Relaxed structures from a DFT study of O on N's site at the threading mixed (a+c) dislocation in AlN (P63mc)

They can include metastable forms and reference structures, such as a clean host or a free molecule. Learned potentials proposed many of the starting structures, and made any amorphous part.

The defect in the perfect supercell (Al336N335O, charge -1), relaxed in r2SCAN:
672
Lattice="17.088 -18.8346 0 20.1949 18.8346 0 0 0 9.9566" pbc="T T T"
Al 17.112 -17.051 0.155
N 15.508 -14.319 1.895
N 18.626 -14.349 1.88
N 21.75 -14.347 1.861
N 10.867 -11.656 1.891
N 17.083 -11.655 1.889
N 20.193 -11.659 1.88
N 23.302 -11.659 1.878
N 13.969 -11.647 1.891
N 9.318 -8.969 1.887
N 12.423 -8.964 1.888
N 15.532 -8.966 1.888
N 18.641 -8.968 1.886
N 21.747 -8.969 1.884
N 24.855 -8.969 1.883
N 7.768 -6.281 1.882
N 10.874 -6.277 1.885
N 13.981 -6.277 1.887
N 17.088 -6.278 1.887
N 20.195 -6.278 1.886
N 23.301 -6.279 1.886
N 26.408 -6.279 1.885
N 29.515 -6.278 1.885
N 6.218 -3.593 1.876
N 9.324 -3.588 1.881
N 12.43 -3.587 1.884
N 15.536 -3.587 1.886
N 18.642 -3.588 1.887
N 21.748 -3.588 1.887
N 24.854 -3.588 1.887
N 27.96 -3.588 1.887
N 31.067 -3.588 1.886
N 1.565 -0.925 1.878
N 4.675 -0.905 1.855
N 7.775 -0.898 1.876
N 10.879 -0.897 1.881
N 13.984 -0.897 1.884
N 17.089 -0.897 1.886
N 20.195 -0.897 1.887
N 23.3 -0.898 1.888
N 26.405 -0.898 1.888
N 29.511 -0.897 1.889
N 32.615 -0.896 1.889
N 35.72 -0.884 1.88
N 3.138 1.798 1.88
N 6.239 1.799 1.873
N 9.332 1.796 1.879
N 12.433 1.795 1.883
N 15.537 1.794 1.885
N 18.642 1.794 1.886
N 21.747 1.793 1.887
N 24.851 1.793 1.888
N 27.954 1.794 1.89
N 31.051 1.796 1.892
N 34.135 1.8 1.895
N 7.771 4.487 1.877
N 10.878 4.487 1.881
N 13.983 4.486 1.884
N 17.088 4.485 1.885
N 20.194 4.484 1.886
N 23.299 4.484 1.887
N 26.404 4.484 1.889
N 29.508 4.486 1.891
N 32.61 4.491 1.897
N 9.322 7.177 1.881
N 12.429 7.177 1.883
N 15.535 7.176 1.884
N 18.64 7.175 1.884
N 21.746 7.174 1.885
N 24.852 7.174 1.886
N 27.958 7.174 1.888
N 10.874 9.867 1.884
N 13.981 9.867 1.884
N 17.087 9.866 1.883
N 20.193 9.864 1.882
N 23.3 9.863 1.883
N 26.408 9.862 1.884
N 24.858 12.546 1.88
N 15.533 12.557 1.883
N 18.64 12.556 1.878
N 21.747 12.552 1.878
N 17.086 15.248 1.88
N 20.192 15.244 1.861
N 23.309 15.223 1.874
N 16.955 -16.964 2.055
Al 1.5 0.928 2.322
Al 20.191 -15.247 2.444
Al 3.121 -1.803 2.436
Al 4.676 0.89 2.436
Al 20.193 17.045 2.443
Al 13.975 -15.244 2.485
Al 17.053 -15.198 2.524
Al 12.423 -12.553 2.482
Al 18.639 -12.561 2.469
Al 21.746 -12.562 2.462
Al 15.523 -12.542 2.483
Al 10.872 -9.864 2.478
Al 13.976 -9.86 2.479
Al 17.087 -9.867 2.477
Al 20.193 -9.87 2.472
Al 23.3 -9.869 2.471
Al 26.408 -9.867 2.472
Al 9.319 -7.174 2.474
Al 12.426 -7.173 2.476
Al 15.534 -7.175 2.477
Al 18.641 -7.178 2.476
Al 21.747 -7.178 2.474
Al 24.854 -7.177 2.474
Al 27.962 -7.175 2.474
Al 4.663 -4.49 2.467
Al 7.767 -4.484 2.469
Al 10.873 -4.483 2.473
Al 13.981 -4.484 2.475
Al 17.088 -4.486 2.476
Al 20.194 -4.487 2.476
Al 23.301 -4.486 2.476
Al 26.408 -4.485 2.476
Al 29.516 -4.484 2.475
Al 6.214 -1.794 2.461
Al 9.321 -1.793 2.468
Al 12.428 -1.794 2.473
Al 15.535 -1.794 2.475
Al 18.641 -1.795 2.476
Al 21.747 -1.795 2.477
Al 24.854 -1.795 2.477
Al 27.961 -1.794 2.477
Al 31.068 -1.793 2.477
Al 34.178 -1.79 2.469
Al 7.774 0.897 2.466
Al 10.877 0.897 2.471
Al 13.982 0.897 2.473
Al 17.088 0.897 2.475
Al 20.194 0.896 2.476
Al 23.3 0.896 2.477
Al 26.405 0.896 2.478
Al 29.508 0.897 2.48
Al 32.604 0.899 2.483
Al 35.669 0.902 2.524
Al 6.21 3.584 2.46
Al 9.32 3.587 2.468
Al 12.427 3.588 2.472
Al 15.534 3.588 2.474
Al 18.64 3.588 2.475
Al 21.747 3.588 2.476
Al 24.853 3.588 2.477
Al 27.958 3.588 2.479
Al 31.063 3.589 2.482
Al 7.765 6.277 2.468
Al 10.873 6.278 2.471
Al 13.981 6.279 2.473
Al 17.087 6.28 2.474
Al 20.194 6.279 2.474
Al 23.3 6.279 2.475
Al 26.406 6.279 2.477
Al 29.512 6.279 2.479
Al 12.427 8.97 2.473
Al 15.535 8.971 2.473
Al 18.641 8.971 2.472
Al 21.747 8.971 2.472
Al 24.854 8.97 2.474
Al 27.961 8.969 2.476
Al 13.982 11.662 2.473
Al 17.089 11.663 2.47
Al 20.195 11.663 2.468
Al 23.301 11.661 2.468
Al 26.409 11.658 2.472
Al 15.537 14.354 2.472
Al 18.645 14.355 2.462
Al 21.749 14.355 2.46
N 20.194 -15.218 4.334
N 3.129 -1.809 4.329
N 1.553 0.897 4.314
N 4.686 0.885 4.33
N 20.17 17.027 4.333
N 13.975 -15.244 4.388
N 17.081 -15.211 4.412
N 12.423 -12.553 4.382
N 21.75 -12.551 4.363
N 15.527 -12.547 4.384
N 18.64 -12.547 4.371
N 10.872 -9.864 4.378
N 13.977 -9.861 4.379
N 17.086 -9.862 4.377
N 20.195 -9.863 4.373
N 23.302 -9.864 4.371
N 26.409 -9.865 4.372
N 9.321 -7.176 4.374
N 12.427 -7.173 4.376
N 15.534 -7.173 4.377
N 18.641 -7.174 4.376
N 21.748 -7.175 4.374
N 24.855 -7.175 4.374
N 27.962 -7.175 4.374
N 4.666 -4.492 4.366
N 7.771 -4.487 4.369
N 10.876 -4.484 4.373
N 13.982 -4.484 4.375
N 17.088 -4.484 4.376
N 20.195 -4.485 4.376
N 23.301 -4.485 4.376
N 26.407 -4.485 4.376
N 29.514 -4.484 4.375
N 6.221 -1.797 4.363
N 9.326 -1.795 4.368
N 12.431 -1.794 4.373
N 15.536 -1.794 4.375
N 18.642 -1.794 4.376
N 21.747 -1.795 4.376
N 24.853 -1.795 4.377
N 27.959 -1.794 4.377
N 31.064 -1.794 4.377
N 34.166 -1.797 4.371
N 7.778 0.896 4.366
N 10.88 0.897 4.37
N 13.984 0.897 4.373
N 17.089 0.897 4.375
N 20.194 0.896 4.376
N 23.299 0.896 4.377
N 26.404 0.896 4.378
N 29.508 0.897 4.38
N 32.61 0.898 4.385
N 35.695 0.885 4.412
N 6.216 3.589 4.361
N 9.324 3.589 4.367
N 12.43 3.588 4.372
N 15.535 3.588 4.374
N 18.641 3.587 4.375
N 21.746 3.587 4.376
N 24.852 3.587 4.377
N 27.957 3.587 4.379
N 31.062 3.589 4.382
N 7.769 6.28 4.368
N 10.875 6.279 4.371
N 13.982 6.279 4.373
N 17.087 6.278 4.374
N 20.193 6.278 4.374
N 23.299 6.277 4.375
N 26.406 6.277 4.377
N 29.512 6.279 4.379
N 12.428 8.97 4.373
N 15.534 8.969 4.373
N 18.64 8.968 4.372
N 21.747 8.967 4.372
N 24.854 8.967 4.373
N 27.961 8.967 4.376
N 13.98 11.66 4.373
N 17.086 11.658 4.371
N 20.193 11.658 4.368
N 23.301 11.657 4.368
N 26.411 11.655 4.372
N 15.531 14.349 4.372
N 18.637 14.346 4.363
N 21.747 14.348 4.361
Al 17.088 -17.041 4.907
Al 21.746 -14.351 4.947
Al 1.554 -0.916 4.854
Al 4.658 -0.895 4.946
Al 3.124 1.802 4.854
Al 20.194 15.249 4.947
Al 15.527 -14.343 4.988
Al 18.645 -14.344 4.967
Al 10.872 -11.659 4.969
Al 13.977 -11.656 4.972
Al 17.087 -11.661 4.968
Al 20.194 -11.662 4.959
Al 23.3 -11.662 4.958
Al 9.319 -8.968 4.965
Al 12.425 -8.967 4.967
Al 15.533 -8.969 4.967
Al 18.641 -8.972 4.965
Al 21.747 -8.972 4.962
Al 24.854 -8.97 4.962
Al 7.766 -6.277 4.961
Al 10.873 -6.277 4.964
Al 13.98 -6.278 4.965
Al 17.087 -6.28 4.965
Al 20.194 -6.281 4.965
Al 23.301 -6.28 4.964
Al 26.408 -6.279 4.964
Al 29.516 -6.277 4.963
Al 6.213 -3.586 4.955
Al 9.319 -3.586 4.959
Al 12.427 -3.587 4.963
Al 15.534 -3.588 4.964
Al 18.641 -3.589 4.965
Al 21.748 -3.589 4.965
Al 24.855 -3.589 4.965
Al 27.962 -3.588 4.965
Al 31.07 -3.586 4.964
Al 7.766 -0.896 4.955
Al 10.874 -0.897 4.96
Al 13.981 -0.897 4.963
Al 17.088 -0.897 4.964
Al 20.194 -0.898 4.965
Al 23.301 -0.898 4.966
Al 26.408 -0.898 4.967
Al 29.515 -0.897 4.968
Al 32.623 -0.896 4.968
Al 35.726 -0.903 4.967
Al 6.212 1.788 4.951
Al 9.322 1.793 4.958
Al 12.428 1.794 4.961
Al 15.535 1.794 4.963
Al 18.641 1.794 4.965
Al 21.747 1.794 4.966
Al 24.853 1.793 4.967
Al 27.959 1.794 4.969
Al 31.064 1.795 4.973
Al 34.166 1.796 4.989
Al 7.764 4.482 4.955
Al 10.873 4.484 4.96
Al 13.98 4.485 4.962
Al 17.087 4.485 4.963
Al 20.194 4.485 4.964
Al 23.3 4.485 4.965
Al 26.406 4.485 4.967
Al 29.513 4.485 4.97
Al 32.62 4.485 4.972
Al 9.319 7.174 4.96
Al 12.427 7.176 4.962
Al 15.534 7.176 4.962
Al 18.641 7.177 4.963
Al 21.747 7.177 4.963
Al 24.853 7.176 4.965
Al 27.96 7.175 4.967
Al 10.873 9.866 4.962
Al 13.981 9.867 4.962
Al 17.088 9.868 4.961
Al 20.194 9.869 4.96
Al 23.301 9.868 4.961
Al 26.408 9.866 4.963
Al 15.535 12.559 4.961
Al 18.642 12.559 4.957
Al 21.749 12.561 4.955
Al 24.855 12.557 4.959
Al 17.089 15.249 4.959
Al 23.305 15.252 4.951
N 1.543 -0.965 6.727
N 3.16 1.836 6.727
N 17.125 -17.062 6.841
N 21.756 -14.342 6.847
N 4.655 -0.894 6.85
N 6.22 1.792 6.85
N 20.191 15.236 6.847
N 23.306 15.243 6.85
N 15.533 -14.356 6.882
N 18.642 -14.349 6.863
N 10.871 -11.659 6.869
N 13.978 -11.659 6.871
N 17.087 -11.66 6.868
N 20.193 -11.66 6.86
N 23.303 -11.657 6.858
N 9.319 -8.969 6.865
N 12.426 -8.968 6.867
N 15.534 -8.969 6.867
N 18.64 -8.969 6.864
N 21.747 -8.969 6.862
N 24.855 -8.968 6.862
N 7.768 -6.279 6.861
N 10.874 -6.278 6.863
N 13.981 -6.278 6.865
N 17.088 -6.278 6.865
N 20.194 -6.279 6.864
N 23.301 -6.279 6.864
N 26.408 -6.278 6.864
N 29.515 -6.278 6.863
N 6.216 -3.589 6.854
N 9.323 -3.588 6.859
N 12.429 -3.588 6.863
N 15.535 -3.588 6.864
N 18.642 -3.588 6.865
N 21.748 -3.588 6.865
N 24.854 -3.588 6.865
N 27.961 -3.588 6.865
N 31.068 -3.587 6.864
N 7.77 -0.898 6.854
N 10.877 -0.897 6.86
N 13.983 -0.897 6.863
N 17.089 -0.897 6.864
N 20.195 -0.897 6.865
N 23.3 -0.898 6.866
N 26.407 -0.898 6.867
N 29.513 -0.897 6.868
N 32.622 -0.896 6.868
N 35.728 -0.898 6.863
N 9.327 1.795 6.857
N 12.432 1.795 6.861
N 15.536 1.794 6.863
N 18.642 1.794 6.864
N 21.747 1.793 6.865
N 24.853 1.793 6.867
N 27.959 1.794 6.868
N 31.066 1.795 6.872
N 34.18 1.797 6.883
N 7.772 4.486 6.854
N 10.877 4.486 6.859
N 13.983 4.485 6.862
N 17.088 4.485 6.863
N 20.194 4.484 6.864
N 23.299 4.484 6.865
N 26.405 4.484 6.867
N 29.511 4.485 6.869
N 32.618 4.486 6.872
N 9.322 7.176 6.86
N 12.428 7.176 6.862
N 15.534 7.176 6.862
N 18.64 7.175 6.863
N 21.747 7.174 6.863
N 24.853 7.174 6.864
N 27.959 7.174 6.866
N 10.874 9.867 6.862
N 13.981 9.867 6.862
N 17.087 9.866 6.861
N 20.194 9.864 6.86
N 23.301 9.863 6.861
N 26.408 9.863 6.863
N 15.533 12.557 6.862
N 18.639 12.555 6.858
N 21.749 12.552 6.854
N 24.857 12.551 6.857
N 17.086 15.249 6.86
Al 1.642 0.845 7.196
Al 20.199 -15.258 7.415
Al 21.747 -12.561 7.446
Al 4.658 -4.482 7.444
Al 7.765 -4.482 7.448
Al 6.206 -1.789 7.44
Al 9.318 -1.792 7.448
Al 7.764 0.897 7.444
Al 10.874 0.897 7.448
Al 6.213 3.581 7.438
Al 9.32 3.587 7.447
Al 12.427 3.588 7.45
Al 7.765 6.275 7.446
Al 10.873 6.278 7.449
Al 17.089 11.663 7.45
Al 20.196 11.663 7.446
Al 23.302 11.661 7.447
Al 26.408 11.66 7.45
Al 18.644 14.354 7.445
Al 21.753 14.354 7.438
Al 20.206 17.043 7.414
Al 17.098 -15.276 7.465
Al 13.981 -15.247 7.471
Al 12.426 -12.557 7.46
Al 15.535 -12.563 7.463
Al 18.64 -12.567 7.458
Al 10.873 -9.865 7.456
Al 13.98 -9.867 7.457
Al 17.087 -9.871 7.456
Al 20.193 -9.872 7.452
Al 23.3 -9.869 7.45
Al 26.408 -9.867 7.45
Al 9.319 -7.174 7.452
Al 12.426 -7.175 7.454
Al 15.534 -7.177 7.455
Al 18.641 -7.179 7.454
Al 21.747 -7.179 7.453
Al 24.854 -7.177 7.453
Al 27.962 -7.175 7.452
Al 10.873 -4.483 7.451
Al 13.98 -4.485 7.453
Al 17.087 -4.486 7.454
Al 20.194 -4.487 7.454
Al 23.301 -4.486 7.454
Al 26.409 -4.485 7.454
Al 29.517 -4.483 7.454
Al 3.091 -1.78 7.455
Al 12.427 -1.794 7.451
Al 15.534 -1.794 7.453
Al 18.641 -1.795 7.454
Al 21.748 -1.795 7.455
Al 24.855 -1.795 7.455
Al 27.963 -1.794 7.456
Al 31.073 -1.791 7.456
Al 34.184 -1.788 7.457
Al 4.64 0.904 7.456
Al 13.981 0.897 7.452
Al 17.088 0.897 7.453
Al 20.194 0.896 7.454
Al 23.3 0.896 7.455
Al 26.407 0.896 7.457
Al 29.516 0.897 7.458
Al 32.629 0.899 7.463
Al 35.76 0.902 7.465
Al 15.534 3.588 7.452
Al 18.641 3.588 7.453
Al 21.747 3.588 7.454
Al 24.853 3.588 7.456
Al 27.96 3.588 7.458
Al 31.068 3.588 7.461
Al 13.981 6.279 7.451
Al 17.087 6.28 7.452
Al 20.194 6.279 7.452
Al 23.3 6.279 7.454
Al 26.407 6.278 7.455
Al 29.514 6.278 7.458
Al 12.427 8.97 7.451
Al 15.534 8.971 7.451
Al 18.641 8.971 7.451
Al 21.747 8.971 7.451
Al 24.854 8.97 7.452
Al 27.961 8.969 7.454
Al 13.982 11.662 7.452
Al 15.538 14.355 7.451
O 2.192 0.525 8.825
N 20.183 -15.277 9.316
N 21.745 -12.565 9.344
N 23.3 -9.868 9.35
N 4.671 -4.503 9.343
N 7.772 -4.488 9.347
N 6.226 -1.801 9.336
N 9.327 -1.795 9.347
N 7.788 0.897 9.342
N 10.884 0.897 9.348
N 6.223 3.592 9.337
N 9.326 3.59 9.347
N 7.769 6.281 9.346
N 10.876 6.28 9.349
N 17.089 11.662 9.35
N 20.193 11.657 9.346
N 23.301 11.654 9.348
N 26.412 11.652 9.349
N 21.748 14.34 9.337
N 18.646 14.358 9.344
N 20.214 17.066 9.316
N 17.061 -15.252 9.361
N 13.965 -15.239 9.368
N 12.421 -12.552 9.36
N 18.638 -12.569 9.356
N 15.526 -12.549 9.359
N 10.872 -9.864 9.356
N 13.978 -9.861 9.356
N 17.087 -9.868 9.356
N 20.193 -9.87 9.352
N 26.409 -9.864 9.35
N 9.322 -7.176 9.352
N 12.427 -7.173 9.354
N 15.535 -7.175 9.355
N 18.641 -7.177 9.354
N 21.748 -7.177 9.353
N 24.854 -7.176 9.352
N 27.962 -7.174 9.352
N 10.877 -4.485 9.351
N 13.983 -4.485 9.353
N 17.089 -4.485 9.354
N 20.195 -4.486 9.354
N 23.301 -4.486 9.354
N 26.408 -4.485 9.354
N 29.516 -4.484 9.354
N 3.118 -1.844 9.358
N 12.431 -1.794 9.351
N 15.536 -1.794 9.353
N 18.642 -1.795 9.354
N 21.747 -1.795 9.355
N 24.854 -1.795 9.355
N 27.96 -1.794 9.356
N 31.069 -1.792 9.356
N 34.185 -1.784 9.356
N 4.707 0.912 9.359
N 13.985 0.897 9.351
N 17.089 0.896 9.353
N 20.194 0.896 9.354
N 23.299 0.896 9.355
N 26.404 0.896 9.356
N 29.509 0.897 9.357
N 32.612 0.9 9.36
N 35.724 0.923 9.362
N 12.431 3.589 9.35
N 15.536 3.588 9.352
N 18.641 3.587 9.353
N 21.746 3.587 9.354
N 24.852 3.586 9.355
N 27.957 3.587 9.357
N 31.061 3.59 9.36
N 13.982 6.28 9.351
N 17.087 6.278 9.352
N 20.193 6.277 9.352
N 23.299 6.277 9.353
N 26.406 6.277 9.355
N 29.511 6.279 9.357
N 12.428 8.971 9.351
N 15.535 8.97 9.351
N 18.64 8.968 9.35
N 21.746 8.967 9.35
N 24.854 8.966 9.352
N 27.962 8.966 9.354
N 13.982 11.662 9.352
N 15.537 14.354 9.351
Al 18.627 -14.391 9.934
Al 21.736 -14.377 9.917
Al 10.871 -11.658 9.947
Al 13.977 -11.657 9.948
Al 17.087 -11.669 9.945
Al 20.19 -11.674 9.937
Al 23.296 -11.669 9.935
Al 9.319 -8.968 9.943
Al 12.426 -8.967 9.945
Al 15.534 -8.972 9.945
Al 18.641 -8.975 9.942
Al 21.746 -8.975 9.94
Al 24.853 -8.973 9.94
Al 7.766 -6.278 9.939
Al 10.873 -6.277 9.941
Al 13.981 -6.279 9.943
Al 17.088 -6.281 9.943
Al 20.194 -6.282 9.943
Al 23.3 -6.281 9.942
Al 26.408 -6.279 9.942
Al 29.517 -6.277 9.942
Al 6.212 -3.587 9.931
Al 9.32 -3.586 9.937
Al 12.427 -3.587 9.941
Al 15.534 -3.589 9.943
Al 18.641 -3.589 9.943
Al 21.748 -3.59 9.943
Al 24.855 -3.589 9.944
Al 27.963 -3.588 9.944
Al 31.073 -3.585 9.942
Al 4.659 -0.895 9.909
Al 7.767 -0.895 9.931
Al 10.875 -0.897 9.938
Al 13.981 -0.897 9.941
Al 17.088 -0.898 9.943
Al 20.194 -0.898 9.944
Al 23.301 -0.898 9.944
Al 26.408 -0.898 9.945
Al 29.517 -0.896 9.945
Al 32.63 -0.892 9.945
Al 35.757 -0.864 9.934
Al 1.56 -0.804 9.911
Al 3.023 1.742 9.913
Al 6.227 1.796 9.933
Al 9.327 1.794 9.935
Al 12.43 1.794 9.939
Al 15.535 1.794 9.941
Al 18.641 1.794 9.943
Al 21.747 1.793 9.944
Al 24.853 1.793 9.945
Al 27.959 1.793 9.946
Al 31.065 1.795 9.948
Al 7.765 4.484 9.933
Al 10.874 4.485 9.938
Al 13.981 4.486 9.94
Al 17.087 4.486 9.942
Al 20.194 4.485 9.943
Al 23.3 4.485 9.944
Al 26.406 4.484 9.945
Al 29.512 4.485 9.948
Al 9.319 7.174 9.938
Al 12.427 7.176 9.94
Al 15.534 7.177 9.941
Al 18.64 7.177 9.941
Al 21.747 7.176 9.941
Al 24.853 7.175 9.943
Al 27.96 7.175 9.945
Al 10.873 9.866 9.94
Al 13.982 9.868 9.94
Al 17.089 9.87 9.939
Al 20.194 9.868 9.938
Al 23.3 9.866 9.939
Al 26.408 9.864 9.941
Al 15.537 12.562 9.939
Al 18.645 12.566 9.935
Al 21.747 12.558 9.934
Al 24.858 12.552 9.936
Al 23.307 15.233 9.933
Al 17.097 15.259 9.937
Al 20.211 15.271 9.918
Al 15.528 -14.351 9.951
Al 34.174 1.799 9.951
Al 32.616 4.487 9.954
